Relaxed crystal structures

CaTiN2 (Pmmn), relaxed in r2SCANh:
{"group": "Pmmn", "origin": 2, "cell": {"a": 3.644, "b": 3.885, "c": 7.519}, "sites": [["Ca", "2a", 0.25, 0.25, 0.1504], ["Ti", "2a", 0.25, 0.25, 0.5927], ["N", "2a", 0.25, 0.25, 0.8356], ["N", "2b", 0.25, 0.75, 0.5219]]}

CaBe2N2 (I4/mcm), relaxed in r2SCANh:
{"group": "I4/mcm", "cell": {"a": 5.524, "c": 6.84}, "sites": [["Ca", "4a", 0, 0, 0.25], ["Be", "8h", 0.3741, 0.8741, 0], ["N", "8h", 0.1695, 0.6695, 0]]}

Ca3BN3 (P4/mmm), relaxed in r2SCANh:
{"group": "P4/mmm", "cell": {"a": 3.543, "c": 8.118}, "sites": [["N", "1a", 0, 0, 0], ["Ca", "1c", 0.5, 0.5, 0], ["Ca", "2g", 0, 0, 0.2765], ["B", "1d", 0.5, 0.5, 0.5], ["N", "2h", 0.5, 0.5, 0.3347]]}

CaSiN2 (Ima2), relaxed in r2SCANh:
{"group": "Ima2", "cell": {"a": 5.341, "b": 7.232, "c": 5.107}, "sites": [["Si", "4b", 0.25, 0.1282, 0], ["Ca", "4b", 0.25, 0.6242, 0.9661], ["N", "4a", 0, 0, 0.1075], ["N", "4b", 0.25, 0.3399, 0.1626]]}

Ca3B2N4 (Immm), relaxed in r2SCANh:
{"group": "Immm", "cell": {"a": 3.535, "b": 6.399, "c": 10.795}, "sites": [["Ca", "2a", 0, 0, 0], ["Ca", "4j", 0.5, 0, 0.295], ["B", "4h", 0, 0.2166, 0.5], ["N", "8l", 0, 0.2481, 0.3782]]}
